Relaxed point defects in K2NbTaO6 (R3)

Each is one defect in a periodic cell, named by the atoms that it adds and removes. Nearby atoms may have rearranged, and its site needn't be the most stable one. Unless it was free, the lattice is the bulk crystal's, which may come from another functional.

Ta in place of one O atom (K12Nb6O35Ta7, charge +5), loosely relaxed in r2SCAN:
60
Lattice="-2.7238 -7.863 5.9153 -8.1714 1.5726 5.9153 -8.1714 -1.5726 -5.9153" pbc="T T T"
Nb -8.094 -1.554 -3.305
O -6.553 -1.08 -2.256
O -8.589 -3.12 -2.221
O -9.41 -5.99 -1.646
O -12.141 -0.992 -1.597
K -5.473 -3.197 -0.466
K -10.849 -3.115 -0.535
K -8.146 -1.524 0.503
K -10.99 -6.071 0.605
K -2.898 -1.71 0.598
K -13.462 -1.611 0.627
O -11.85 -8.558 1.096
O -16.15 -1.377 1.075
O -9.75 -4.219 1.833
O -12.409 -3.619 1.813
O -10.492 -1.673 1.806
O -7.765 -6.369 1.88
O -13.339 -6.285 1.892
O -15.314 -4.211 1.865
O -4.404 -4.231 1.894
O -7.005 -3.511 1.873
O -5.081 -1.579 1.915
O -12.396 0.471 1.902
Nb -10.821 -0.104 2.838
Nb -8.19 -4.672 2.862
Nb -2.847 -4.701 2.902
Nb -13.648 -4.632 2.861
Nb -5.369 -0.011 2.975
Ta -16.438 -3.364 3.232
Ta -10.918 -3.178 3.167
Ta -5.502 -3.101 3.223
Ta -13.731 -7.692 3.252
Ta -7.826 -7.735 3.271
O -12.015 -8.322 3.747
O -9.131 0.359 4.103
O -6.303 -8.207 4.236
O -3.137 -6.476 4.205
O -12.174 -4.201 4.204
O -9.443 -3.777 4.223
O -14.834 -3.603 4.234
O -11.252 -1.53 4.172
O -14.025 -6.178 4.281
O -8.369 -6.248 4.293
O -6.77 -4.081 4.251
O -3.934 -3.67 4.25
O -5.769 -1.487 4.277
K -10.863 -6.237 5.184
K -8.157 -1.924 5.412
K -5.616 -5.975 5.477
K -16.214 -6.261 5.55
Ta -8.297 1.48 5.613
K -13.561 -4.714 6.498
K -8.208 -4.811 6.563
O -9.529 -7.27 7.611
O -12.317 -6.898 7.584
O -10.626 -4.699 7.659
O -6.783 -6.829 7.801
O -9.81 -2.018 7.84
Ta -10.829 -6.327 8.625
O -9.452 -6.735 10.119

Ta in place of one O atom (K12Nb6O35Ta7, charge +7), loosely relaxed in r2SCAN:
60
Lattice="-2.7238 -7.863 5.9153 -8.1714 1.5726 5.9153 -8.1714 -1.5726 -5.9153" pbc="T T T"
O -10.031 -1.277 -4.254
Nb -8.526 -1.802 -3.295
O -9.345 -5.947 -1.892
O -8.701 -3.142 -1.923
O -12.069 -1.022 -1.767
O -4.674 -0.847 -1.023
K -5.327 -3.417 -0.649
K -11.019 -3.245 -0.59
K -8.423 -1.542 0.259
K -10.785 -6.313 0.444
K -2.608 -1.903 0.388
K -13.554 -1.431 0.818
O -4.301 -4.268 1.644
O -9.79 -4.208 1.611
O -6.959 -3.242 1.612
O -16.029 -1.68 1.629
O -10.568 -1.643 1.584
O -13.129 -6.345 1.743
O -15.146 -4.198 1.699
O -12.415 -3.56 1.698
O -6.874 0.298 1.711
O -4.967 -1.411 1.766
O -7.863 -6.249 2.216
O -9.679 -8.479 2.559
Nb -8.14 -4.343 2.553
Nb -13.61 -4.679 2.724
Nb -10.728 -0.124 2.666
Ta -13.577 -7.73 3.034
Ta -16.34 -3.25 3.025
Ta -5.312 -3.25 2.965
Ta -10.931 -3.163 2.986
Ta -8.176 -7.743 3.314
Nb -5.44 -0.117 3.345
O -6.526 -4.385 3.851
O -9.206 -3.509 3.935
O -12.035 -8.259 3.952
O -3.079 -6.324 4.017
O -3.794 -3.681 4
O -11.193 -1.538 3.993
O -14.006 -6.231 4.09
O -12.118 -4.149 4.078
O -14.817 -3.659 4.081
O -9.501 0.555 4.059
O -6.734 0.992 4.18
O -5.698 -1.707 4.256
O -8.72 -6.657 4.912
K -16.338 -6.306 5.298
K -11.206 -6.131 5.287
K -5.239 -6.12 5.321
K -8.125 -1.448 5.29
K -8.233 -4.339 6.246
Ta -8.098 -7.707 6.426
K -13.748 -4.802 6.461
O -12.247 -6.885 7.528
O -7.063 -6.636 7.526
O -10.461 -4.878 7.592
O -9.592 -2.191 7.557
O -15.108 -7.143 8.13
Nb -10.83 -3.222 8.582
Ta -10.93 -6.283 8.899

Ta in place of one O atom (K12Nb6O35Ta7, charge -1, atomic moments summing to 1.6 μB), loosely relaxed in r2SCAN:
60
Lattice="-2.7238 -7.863 5.9153 -8.1714 1.5726 5.9153 -8.1714 -1.5726 -5.9153" pbc="T T T"
Nb -8.128 -1.58 -2.898
O -12.237 -1.013 -1.898
O -9.321 -5.819 -1.836
O -9.538 -0.704 -1.683
O -8.252 -3.189 -1.616
O -4.292 -0.802 -1.314
K -5.407 -3.342 -0.665
K -10.855 -3.013 -0.629
K -10.898 -6.09 0.446
K -13.628 -1.755 0.513
K -2.566 -1.66 0.626
K -8.344 -1.735 0.684
O -5.237 -1.59 1.475
O -4.247 -4.164 1.635
O -13.282 -6.352 1.689
O -15.042 -4.067 1.715
O -12.269 -3.715 1.697
O -12.454 -8.932 1.761
O -9.644 -4.222 1.8
O -6.958 -3.701 1.759
O -16.045 -1.558 1.815
O -10.66 -1.625 1.806
O -7.819 -6.467 1.906
O -12.772 0.247 2.038
O -10.182 -7.633 2.401
Nb -2.674 -4.679 2.717
Nb -5.549 0.022 2.739
Nb -13.536 -4.748 2.767
Nb -8.087 -4.865 2.936
Ta -5.444 -3.165 2.937
Ta -13.607 -7.929 2.968
Ta -10.787 -3.167 3.046
Nb -11.016 -0.006 2.993
Ta -16.244 -3.134 3.091
Ta -8.441 -8.025 3.162
O -2.997 -6.203 3.992
O -3.775 -3.482 3.954
O -5.867 -1.606 3.976
O -6.863 0.932 4.018
O -13.865 -6.31 4.079
O -6.417 -4.388 4.066
O -12.083 -4.185 4.105
O -14.762 -3.791 4.137
O -9.226 -3.658 4.156
O -9.589 0.84 4.171
O -11.028 -1.606 4.251
O -8.365 -6.361 4.501
K -11.125 -6.348 5.177
K -8.23 -1.365 5.241
K -16.32 -6.386 5.291
K -5.215 -6.339 5.33
Ta -8.207 -7.843 5.987
K -8.147 -4.446 6.441
K -13.624 -4.753 6.469
O -9.746 -7.216 7.333
O -6.947 -6.784 7.44
O -10.661 -4.734 7.51
O -12.463 -6.902 7.624
O -9.514 -2.12 7.612
Ta -11.011 -6.255 8.787

Ta in place of one O atom (K12Nb6O35Ta7, charge -3), loosely relaxed in r2SCAN:
60
Lattice="-2.7238 -7.863 5.9153 -8.1714 1.5726 5.9153 -8.1714 -1.5726 -5.9153" pbc="T T T"
O -9.599 -1.324 -3.844
Nb -7.751 -1.405 -2.414
O -12.109 -1.248 -1.896
O -9.46 -5.777 -1.717
O -8.503 -3.175 -1.499
O -4.215 -0.768 -1.525
O -9.347 -0.46 -1.518
K -5.365 -3.526 -0.717
K -10.906 -3.188 -0.575
Ta -5.969 -0.354 -0.525
K -13.553 -1.645 0.448
K -10.783 -6.258 0.591
K -2.757 -1.521 0.653
K -8.438 -1.79 0.872
O -5.581 -1.616 1.074
O -8.142 -6.236 1.58
O -4.097 -3.893 1.593
O -6.903 -3.817 1.689
O -12.449 0.441 1.657
O -13.118 -6.451 1.811
O -15.2 -4.333 1.822
O -9.726 -4.117 1.831
O -12.397 -3.705 1.765
O -9.738 -8.316 1.869
O -10.745 -1.571 1.851
O -15.296 -1.61 2.364
Nb -5.396 -0.114 2.556
Ta -8.095 -7.842 2.81
Nb -13.64 -4.849 2.836
Ta -5.478 -2.974 2.809
Nb -2.711 -4.531 2.851
Nb -8.116 -4.792 2.956
Nb -10.971 0.099 3.009
Ta -13.484 -8.077 3.058
Ta -10.911 -3.128 3.069
Ta -16.242 -3.037 3.206
O -6.353 -1.498 3.748
O -3.165 -6.182 4.039
O -4.002 -3.559 4.046
O -13.917 -6.373 4.128
O -6.588 -4.177 4.082
O -12.204 -4.127 4.161
O -9.366 -3.691 4.192
O -9.4 0.713 4.196
O -8.411 -6.369 4.302
O -14.885 -3.924 4.253
O -11.079 -1.54 4.258
K -16.337 -6.318 5.219
K -5.391 -6.24 5.321
K -11.18 -6.124 5.335
K -8.36 -1.558 5.39
K -8.156 -4.76 6.484
K -13.757 -4.733 6.581
O -9.587 -7.297 7.098
O -6.746 -6.901 7.511
O -10.547 -4.599 7.638
O -12.334 -6.837 7.651
O -9.557 -1.785 7.795
Ta -10.953 -6.15 8.856
O -9.318 -6.688 9.631

Ta in place of one O atom (K12Nb6O35Ta7, charge +2, atomic moments summing to 0.7 μB), loosely relaxed in r2SCAN:
60
Lattice="-2.7238 -7.863 5.9153 -8.1714 1.5726 5.9153 -8.1714 -1.5726 -5.9153" pbc="T T T"
Nb -8.23 -1.606 -2.969
O -9.302 -5.936 -1.884
O -12.268 -0.93 -1.907
O -8.431 -3.195 -1.679
O -9.538 -0.673 -1.722
O -4.273 -0.773 -1.275
K -5.406 -3.342 -0.659
K -10.955 -3.006 -0.628
Ta -5.486 0.021 0.125
K -10.868 -6.139 0.41
K -13.646 -1.689 0.526
K -8.326 -1.793 0.588
K -2.547 -1.68 0.6
O -5.249 -1.575 1.427
O -4.25 -4.164 1.631
O -13.266 -6.331 1.683
O -15.051 -4.056 1.705
O -12.268 -3.62 1.744
O -12.482 -8.939 1.751
O -9.654 -4.264 1.839
O -6.957 -3.672 1.771
O -10.525 -1.611 1.846
O -15.993 -1.549 1.819
O -7.751 -6.429 2.041
O -12.673 0.338 2.115
O -10.013 -7.862 2.228
Nb -13.544 -4.717 2.734
Nb -2.664 -4.701 2.66
Nb -5.535 0.034 2.733
Nb -8.078 -4.755 2.912
Nb -10.957 -0.093 2.926
Ta -13.634 -7.872 2.978
Ta -5.394 -3.177 2.981
Ta -16.27 -3.169 3.105
Ta -10.805 -3.206 3.127
Ta -8.382 -7.951 3.237
O -3.109 -6.246 3.963
O -3.762 -3.53 3.962
O -5.77 -1.574 3.958
O -6.858 0.941 3.986
O -13.875 -6.281 4.065
O -6.451 -4.312 4.099
O -12.067 -4.231 4.124
O -14.756 -3.75 4.122
O -9.572 0.66 4.147
O -9.224 -3.656 4.186
O -11.115 -1.61 4.227
O -8.386 -6.366 4.558
K -16.316 -6.419 5.299
K -11.195 -6.352 5.257
K -5.248 -6.302 5.335
K -8.143 -1.404 5.273
K -13.682 -4.72 6.434
K -8.133 -4.427 6.461
O -9.771 -7.288 7.336
O -6.985 -6.748 7.399
O -10.594 -4.772 7.526
O -9.535 -2.087 7.605
O -12.54 -6.821 7.65
Ta -11.029 -6.244 8.827

Ta in place of one O atom (K12Nb6O35Ta7, charge +4, atomic moments summing to 0.8 μB), loosely relaxed in r2SCAN:
60
Lattice="-2.7238 -7.863 5.9153 -8.1714 1.5726 5.9153 -8.1714 -1.5726 -5.9153" pbc="T T T"
Nb -8.082 -1.557 -3.249
O -6.466 -1.14 -2.29
O -8.769 -3.065 -2.144
O -9.382 -5.854 -1.824
O -12.057 -0.961 -1.623
K -10.891 -3.148 -0.513
K -5.497 -3.264 -0.441
K -8.165 -1.467 0.489
K -10.975 -6.114 0.59
K -2.912 -1.609 0.554
K -13.417 -1.535 0.645
O -12.013 -8.602 1.208
O -16.237 -1.592 1.292
O -15.321 -4.208 1.711
O -13.371 -6.251 1.798
O -7.78 -6.331 1.83
O -9.799 -4.238 1.845
O -12.425 -3.587 1.803
O -10.473 -1.672 1.84
O -4.455 -4.329 1.923
O -7.047 -3.467 1.887
O -5.041 -1.625 1.944
Nb -8.221 -4.661 2.849
Nb -13.72 -4.599 2.796
Nb -2.816 -4.721 2.89
Nb -10.78 -0.089 2.866
Ta -16.49 -3.172 2.951
Nb -5.294 -0.048 3.024
Ta -13.657 -7.676 3.149
Ta -7.817 -7.736 3.203
Ta -10.963 -3.176 3.182
Ta -5.489 -3.144 3.222
O -11.954 -8.197 3.793
O -14.907 -3.471 4.031
O -6.316 -8.187 4.208
O -8.398 -6.265 4.241
O -14.08 -6.157 4.165
O -12.242 -4.19 4.193
O -6.788 -4.101 4.244
O -9.479 -3.785 4.23
O -11.307 -1.524 4.172
O -9.162 0.347 4.215
O -3.93 -3.731 4.254
O -5.666 -1.533 4.319
O -3.032 -6.51 4.365
O -6.679 1.025 4.358
K -10.851 -6.173 5.269
K -8.137 -1.902 5.309
K -16.268 -6.134 5.43
K -5.578 -5.994 5.421
Ta -8.214 1.475 5.845
K -13.551 -4.83 6.487
K -8.196 -4.861 6.564
O -9.48 -7.277 7.748
O -12.212 -6.938 7.667
O -9.914 -2.038 7.68
O -15.013 -7.308 7.753
O -6.728 -6.913 7.763
O -10.587 -4.769 7.781
Ta -10.782 -6.373 8.838

Ta in place of one O atom (K12Nb6O35Ta7, charge +6, atomic moments summing to 0.7 μB), loosely relaxed in r2SCAN:
60
Lattice="-2.7238 -7.863 5.9153 -8.1714 1.5726 5.9153 -8.1714 -1.5726 -5.9153" pbc="T T T"
Nb -8.123 -1.602 -3.29
O -6.574 -1.035 -2.375
O -8.61 -3.144 -2.24
O -9.406 -6.054 -1.638
O -12.192 -0.981 -1.597
K -10.839 -3.108 -0.553
K -5.486 -3.185 -0.457
K -8.173 -1.54 0.54
K -11.017 -6.025 0.608
K -13.38 -1.678 0.619
K -2.898 -1.705 0.575
O -15.931 -1.279 1.049
O -11.714 -8.549 1.066
O -9.741 -4.205 1.843
O -12.397 -3.672 1.824
O -10.533 -1.673 1.79
O -13.329 -6.311 1.921
O -7.729 -6.35 1.909
O -15.326 -4.253 1.91
O -4.407 -4.218 1.887
O -7.007 -3.494 1.883
O -5.068 -1.583 1.9
O -12.457 0.452 1.924
Nb -10.874 -0.11 2.815
Nb -13.636 -4.655 2.892
Nb -2.855 -4.683 2.892
Nb -8.192 -4.64 2.883
Nb -5.374 -0.024 2.944
Ta -10.923 -3.174 3.175
Ta -5.506 -3.1 3.221
Ta -13.76 -7.705 3.27
Ta -7.81 -7.678 3.302
Ta -16.427 -3.418 3.276
O -12.069 -8.413 3.747
O -9.177 0.382 4.122
O -6.283 -8.165 4.232
O -3.156 -6.48 4.169
O -12.169 -4.196 4.222
O -9.436 -3.734 4.231
O -3.925 -3.661 4.241
O -11.284 -1.514 4.159
O -14.013 -6.188 4.312
O -8.411 -6.225 4.318
O -6.762 -4.08 4.264
O -14.824 -3.611 4.269
O -5.79 -1.476 4.255
K -10.906 -6.267 5.152
K -5.573 -5.951 5.503
K -8.132 -1.935 5.467
Ta -8.268 1.438 5.505
K -16.191 -6.27 5.587
K -13.551 -4.689 6.503
K -8.208 -4.829 6.565
O -9.554 -7.28 7.615
O -12.348 -6.9 7.576
O -10.643 -4.686 7.618
O -6.766 -6.857 7.79
O -9.809 -1.98 7.87
Ta -10.86 -6.296 8.568
O -9.47 -6.708 10.117

Ta in place of one O atom (K12Nb6O35Ta7, charge -2, atomic moments summing to 0.7 μB), loosely relaxed in r2SCAN:
60
Lattice="-2.7238 -7.863 5.9153 -8.1714 1.5726 5.9153 -8.1714 -1.5726 -5.9153" pbc="T T T"
O -9.554 -1.321 -3.796
Nb -7.827 -1.464 -2.485
O -12.12 -1.227 -1.879
O -9.458 -5.765 -1.728
O -4.229 -0.784 -1.56
O -8.483 -3.189 -1.501
O -9.336 -0.47 -1.501
K -5.366 -3.535 -0.71
K -10.905 -3.191 -0.583
Ta -5.944 -0.333 -0.491
K -13.535 -1.625 0.462
K -10.799 -6.209 0.568
K -2.723 -1.512 0.657
K -8.446 -1.781 0.87
O -5.556 -1.617 1.058
O -8.136 -6.235 1.561
O -4.107 -3.908 1.586
O -6.915 -3.807 1.685
O -13.117 -6.454 1.819
O -15.189 -4.309 1.81
O -9.719 -4.097 1.821
O -12.39 -3.703 1.761
O -9.781 -8.243 1.873
O -10.754 -1.567 1.862
O -15.36 -1.586 2.323
Nb -5.378 -0.113 2.557
Ta -8.135 -7.842 2.791
Nb -13.629 -4.844 2.818
Nb -2.722 -4.535 2.835
Ta -5.484 -2.985 2.806
Nb -8.128 -4.8 2.938
Nb -10.948 0.068 3.029
Ta -13.495 -8.056 3.093
Ta -10.907 -3.14 3.08
Ta -16.252 -3.072 3.199
O -6.343 -1.5 3.73
O -4.012 -3.57 4.04
O -13.916 -6.375 4.131
O -3.166 -6.174 4.07
O -6.599 -4.199 4.066
O -12.211 -4.135 4.156
O -14.881 -3.926 4.238
O -9.384 -3.729 4.2
O -9.42 0.702 4.227
O -8.458 -6.403 4.306
O -11.073 -1.556 4.274
K -16.346 -6.306 5.206
K -5.388 -6.205 5.337
K -11.183 -6.108 5.359
K -8.34 -1.583 5.384
K -8.157 -4.756 6.487
K -13.76 -4.756 6.577
O -9.525 -7.28 7.058
O -6.69 -6.93 7.522
O -15.124 -7.336 7.589
O -12.31 -6.848 7.681
O -10.552 -4.614 7.659
O -9.562 -1.811 7.78
Ta -10.964 -6.136 8.903
O -9.322 -6.704 9.624

Ta in place of one K atom (K11Nb6O36Ta7, charge +4), loosely relaxed in r2SCAN:
60
Lattice="-2.7238 -7.863 5.9153 -8.1714 1.5726 5.9153 -8.1714 -1.5726 -5.9153" pbc="T T T"
Nb -8.178 -1.461 -3.174
O -9.43 -5.736 -2.614
O -8.578 -3.208 -2.218
O -12.034 -1.243 -1.712
O -6.652 -1.204 -1.732
O -9.318 -0.528 -1.705
K -5.612 -3.389 -0.561
K -10.655 -3.216 -0.591
K -13.435 -1.689 0.482
K -2.907 -1.393 0.522
K -8.149 -1.611 0.602
K -11.08 -6.202 0.693
O -15.868 -1.277 1.413
O -12.53 -8.811 1.824
O -10.563 -1.659 1.8
O -9.717 -8.007 1.933
O -7.541 -6.358 1.945
O -13.422 -6.297 1.865
O -4.368 -4.31 1.934
O -12.299 -3.654 1.863
O -6.891 -3.588 1.867
O -12.662 0.374 1.865
O -7.079 0.423 1.939
O -9.709 -4.331 2.063
O -4.876 -1.632 2.158
Ta -16.35 -2.954 2.327
Nb -11.133 -0.069 2.836
Nb -8.036 -4.803 2.877
Nb -5.411 0.059 2.894
Nb -2.946 -4.941 3.041
Nb -13.435 -4.774 2.973
Ta -10.867 -3.097 3.12
Ta -5.489 -3.167 3.243
Ta -13.62 -7.882 3.256
Ta -8.233 -7.846 3.279
O -14.908 -3.678 3.456
O -6.577 -8.303 4.194
O -8.64 -6.225 4.235
O -11.964 -4.31 4.234
O -9.071 -3.104 4.203
O -11.413 -1.556 4.166
O -6.416 -1.586 4.159
O -13.864 -6.266 4.317
O -6.684 -4.298 4.276
O -3.977 -3.679 4.328
O -3.16 -6.381 4.368
O -8.824 -0.095 4.397
Ta -8.177 -1.727 5.183
K -10.922 -6.425 5.543
K -5.549 -6.232 5.535
K -16.385 -6.07 5.485
K -13.431 -4.871 6.598
K -8.266 -4.762 6.607
O -7.042 -2.216 6.729
O -9.412 -1.702 6.695
O -7.019 -6.674 7.803
O -10.631 -4.899 7.879
O -12.494 -6.759 8.179
Ta -10.811 -6.415 9.239
O -9.142 -6.608 10.14

Ta in place of one K atom (K11Nb6O36Ta7, charge +5, atomic moments summing to 0.9 μB), loosely relaxed in r2SCAN:
60
Lattice="-2.7238 -7.863 5.9153 -8.1714 1.5726 5.9153 -8.1714 -1.5726 -5.9153" pbc="T T T"
Nb -8.193 -1.412 -3.155
O -9.405 -5.724 -2.563
O -8.63 -3.178 -2.134
O -12.075 -1.227 -1.706
O -6.683 -1.179 -1.705
O -9.342 -0.512 -1.686
O -3.866 -0.471 -1.665
K -10.728 -3.203 -0.581
K -5.543 -3.304 -0.543
K -13.455 -1.675 0.501
K -8.171 -1.651 0.583
K -2.834 -1.478 0.565
K -11.069 -6.198 0.67
O -15.858 -1.285 1.505
O -12.561 -8.831 1.847
O -12.325 -3.676 1.84
O -6.847 -3.632 1.81
O -10.599 -1.633 1.76
O -7.529 -6.397 1.943
O -13.362 -6.296 1.911
O -4.296 -4.274 1.903
O -12.694 0.348 1.926
O -7.102 0.422 1.916
O -9.739 -7.98 1.964
O -9.682 -4.316 1.992
O -4.886 -1.608 2.164
Ta -16.314 -2.901 2.502
Nb -8.02 -4.823 2.829
Nb -11.14 -0.068 2.873
Nb -5.426 0.094 2.876
Ta -10.861 -3.098 3.025
Nb -2.924 -4.931 3.065
Nb -13.376 -4.806 3.051
Ta -5.469 -3.191 3.182
Ta -13.641 -7.88 3.276
Ta -8.231 -7.85 3.313
O -14.804 -3.577 3.449
O -9.045 -3.077 4.095
O -8.632 -6.2 4.219
O -11.878 -4.352 4.214
O -6.672 -4.298 4.227
O -11.369 -1.598 4.158
O -6.425 -1.604 4.161
O -3.982 -3.691 4.314
O -3.175 -6.381 4.357
O -13.901 -6.262 4.352
O -8.922 -0.092 4.359
Ta -8.172 -1.697 5.015
K -10.909 -6.45 5.549
K -16.4 -6.156 5.535
K -5.568 -6.227 5.554
K -8.314 -4.749 6.543
K -13.421 -4.828 6.6
O -7.185 -2.278 6.687
O -9.235 -1.823 6.713
O -7.047 -6.613 7.819
O -10.62 -4.885 7.875
O -12.527 -6.739 8.165
Ta -10.84 -6.394 9.182
O -9.208 -6.662 10.145

Nb in place of one O atom (K12Nb7O35Ta6, charge +1, atomic moments summing to 1.7 μB), loosely relaxed in r2SCAN:
60
Lattice="-2.7238 -7.863 5.9153 -8.1714 1.5726 5.9153 -8.1714 -1.5726 -5.9153" pbc="T T T"
O -9.766 -1.113 -4.156
Nb -8.222 -1.609 -3.061
O -9.313 -5.905 -1.831
O -12.174 -1.048 -1.846
O -9.429 -0.577 -1.756
O -8.456 -3.155 -1.716
O -4.068 -0.592 -1.575
K -5.437 -3.319 -0.589
K -10.939 -3.081 -0.583
Nb -5.56 -0.025 0.034
K -10.831 -6.216 0.455
K -13.603 -1.624 0.492
K -8.349 -1.735 0.588
K -2.647 -1.657 0.573
O -5.192 -1.634 1.591
O -13.206 -6.35 1.73
O -15.128 -4.166 1.745
O -4.277 -4.236 1.688
O -7.903 -6.339 1.802
O -9.73 -4.197 1.803
O -12.346 -3.586 1.761
O -6.972 -3.644 1.757
O -15.902 -1.595 1.828
O -9.779 -8.225 1.903
O -10.564 -1.572 1.852
O -12.58 0.43 1.902
Nb -2.68 -4.713 2.715
Nb -13.572 -4.733 2.751
Nb -5.514 -0.004 2.781
Nb -8.146 -4.728 2.855
Nb -10.957 -0.019 2.94
Ta -13.642 -7.887 3.03
Ta -5.417 -3.168 3.009
Ta -8.24 -7.87 3.082
Ta -16.285 -3.172 3.125
Ta -10.863 -3.152 3.123
O -3.091 -6.251 4.039
O -3.797 -3.565 4.015
O -13.958 -6.289 4.081
O -6.53 -4.323 4.081
O -12.084 -4.25 4.123
O -14.752 -3.709 4.132
O -9.264 -3.592 4.147
O -5.777 -1.595 4.056
O -6.735 1.019 4.069
O -11.218 -1.576 4.221
O -9.453 0.537 4.166
O -8.483 -6.298 4.289
K -16.35 -6.401 5.335
K -11.141 -6.299 5.35
K -5.312 -6.297 5.349
K -8.124 -1.457 5.34
K -13.716 -4.727 6.431
K -8.146 -4.534 6.415
O -9.838 -7.366 7.531
O -6.972 -6.761 7.537
O -10.525 -4.774 7.605
O -12.538 -6.701 7.73
O -9.589 -2.033 7.658
Ta -10.966 -6.267 8.913

Nb in place of one O atom (K12Nb7O35Ta6, charge +3), loosely relaxed in r2SCAN:
60
Lattice="-2.7238 -7.863 5.9153 -8.1714 1.5726 5.9153 -8.1714 -1.5726 -5.9153" pbc="T T T"
Nb -8.169 -1.621 -5.797
Nb -8.147 -1.564 -3.179
O -6.621 -1.054 -2.065
O -8.566 -3.138 -2
O -9.292 -5.87 -1.805
O -12.07 -1.013 -1.741
K -10.83 -3.094 -0.574
K -5.552 -3.15 -0.531
K -2.896 -1.711 0.503
K -8.167 -1.505 0.535
K -10.889 -6.082 0.563
K -13.365 -1.598 0.574
O -12.286 -8.749 1.404
O -16.039 -1.598 1.434
O -13.28 -6.294 1.713
O -15.228 -4.236 1.704
O -7.821 -6.315 1.765
O -9.719 -4.13 1.765
O -12.353 -3.612 1.751
O -6.947 -3.519 1.806
O -10.501 -1.591 1.811
O -4.326 -4.255 1.852
O -5.057 -1.598 1.859
O -6.975 0.509 1.984
Nb -13.616 -4.673 2.74
Nb -8.181 -4.651 2.785
Nb -10.893 -0.025 2.846
Nb -2.729 -4.697 2.884
Nb -5.367 -0.043 2.931
Ta -13.646 -7.762 3.028
Ta -16.357 -3.209 3.005
Ta -8.009 -7.755 3.134
Ta -10.915 -3.147 3.14
Ta -5.433 -3.148 3.163
O -12.055 -8.314 3.939
O -14.774 -3.574 4.048
O -14.006 -6.239 4.072
O -12.115 -4.289 4.118
O -11.362 -1.547 4.135
O -6.546 -8.256 4.192
O -8.488 -6.22 4.157
O -6.712 -4.143 4.174
O -9.387 -3.678 4.161
O -3.868 -3.679 4.212
O -5.675 -1.548 4.241
O -9.37 0.421 4.323
O -3.014 -6.381 4.466
O -6.709 1.007 4.484
K -8.074 -1.811 5.317
K -10.901 -6.279 5.369
K -16.184 -6.196 5.382
K -5.617 -6.105 5.371
K -13.563 -4.712 6.428
K -8.262 -4.783 6.493
O -15.151 -7.325 7.72
O -6.909 -6.808 7.689
O -9.771 -2.029 7.693
O -12.352 -6.753 7.814
O -10.554 -4.791 7.896
Ta -10.894 -6.335 9.107

Nb in place of one O atom (K12Nb7O35Ta6, charge +5), loosely relaxed in r2SCAN:
60
Lattice="-2.7238 -7.863 5.9153 -8.1714 1.5726 5.9153 -8.1714 -1.5726 -5.9153" pbc="T T T"
Nb -8.109 -1.574 -3.263
O -6.531 -1.066 -2.319
O -8.617 -3.128 -2.177
O -9.407 -6.011 -1.664
O -12.16 -0.981 -1.587
K -5.481 -3.208 -0.462
K -10.867 -3.108 -0.537
K -8.147 -1.518 0.516
K -10.983 -6.064 0.586
K -2.918 -1.699 0.579
K -13.468 -1.617 0.629
O -16.126 -1.367 1.133
O -11.811 -8.535 1.17
O -9.762 -4.233 1.846
O -12.417 -3.623 1.818
O -10.493 -1.686 1.794
O -7.756 -6.36 1.883
O -13.311 -6.295 1.914
O -15.318 -4.22 1.871
O -4.413 -4.23 1.88
O -7.017 -3.508 1.875
O -5.099 -1.582 1.904
O -12.396 0.48 1.895
Nb -10.809 -0.106 2.81
Nb -8.196 -4.661 2.874
Nb -2.85 -4.703 2.878
Nb -13.652 -4.639 2.869
Nb -5.372 -0.008 2.971
Ta -16.444 -3.365 3.234
Ta -10.927 -3.174 3.169
Ta -5.502 -3.099 3.215
Ta -13.731 -7.701 3.271
Ta -7.79 -7.713 3.274
O -12.045 -8.376 3.819
O -9.117 0.325 4.047
O -6.254 -8.173 4.216
O -3.14 -6.475 4.183
O -12.181 -4.198 4.21
O -9.446 -3.757 4.228
O -3.935 -3.678 4.236
O -14.84 -3.598 4.234
O -11.269 -1.518 4.155
O -6.727 1.11 4.174
O -14.043 -6.179 4.287
O -8.366 -6.242 4.301
O -6.772 -4.074 4.254
O -5.754 -1.487 4.275
K -10.865 -6.237 5.179
K -8.147 -1.91 5.417
K -16.242 -6.289 5.542
K -5.588 -5.949 5.494
Nb -8.338 1.468 5.616
K -13.564 -4.727 6.496
K -8.207 -4.819 6.566
O -9.513 -7.255 7.585
O -12.306 -6.906 7.554
O -10.629 -4.696 7.642
O -6.756 -6.849 7.803
O -9.817 -1.995 7.836
Ta -10.82 -6.334 8.615

Nb in place of one O atom (K12Nb7O35Ta6, charge +7), loosely relaxed in r2SCAN:
60
Lattice="-2.7238 -7.863 5.9153 -8.1714 1.5726 5.9153 -8.1714 -1.5726 -5.9153" pbc="T T T"
O -10.044 -1.283 -4.241
Nb -8.526 -1.795 -3.298
O -9.335 -5.942 -1.89
O -8.685 -3.136 -1.922
O -12.078 -1.028 -1.766
O -4.73 -0.87 -1.046
K -5.324 -3.424 -0.638
K -11.004 -3.244 -0.586
K -8.408 -1.558 0.261
K -10.79 -6.305 0.448
K -2.636 -1.9 0.392
K -13.553 -1.463 0.8
O -9.779 -4.219 1.625
O -6.956 -3.251 1.624
O -16.024 -1.67 1.629
O -10.557 -1.652 1.585
O -4.297 -4.269 1.652
O -15.133 -4.182 1.699
O -12.399 -3.575 1.699
O -6.894 0.289 1.698
O -13.135 -6.352 1.751
O -4.964 -1.419 1.785
O -7.83 -6.255 2.199
O -9.705 -8.438 2.526
Nb -8.128 -4.355 2.568
Nb -13.604 -4.679 2.728
Nb -10.732 -0.129 2.656
Ta -16.331 -3.244 3.027
Ta -10.919 -3.169 2.992
Ta -5.307 -3.248 2.973
Ta -13.58 -7.73 3.052
Ta -8.182 -7.751 3.284
Nb -5.442 -0.131 3.332
O -6.518 -4.386 3.865
O -9.2 -3.511 3.946
O -12.036 -8.263 3.962
O -3.075 -6.314 4.027
O -3.783 -3.672 4.004
O -11.186 -1.536 3.991
O -14.005 -6.229 4.102
O -12.112 -4.151 4.083
O -14.809 -3.659 4.083
O -9.532 0.582 4.062
O -6.746 0.981 4.163
O -5.703 -1.707 4.266
O -8.692 -6.612 4.866
K -16.346 -6.316 5.294
K -11.194 -6.134 5.29
K -5.24 -6.133 5.327
K -8.144 -1.426 5.285
K -8.225 -4.319 6.257
Nb -8.119 -7.673 6.403
K -13.74 -4.799 6.454
O -12.248 -6.888 7.526
O -7.07 -6.626 7.539
O -10.463 -4.875 7.598
O -9.588 -2.18 7.561
O -15.124 -7.171 8.112
Nb -10.823 -3.214 8.587
Ta -10.942 -6.274 8.909
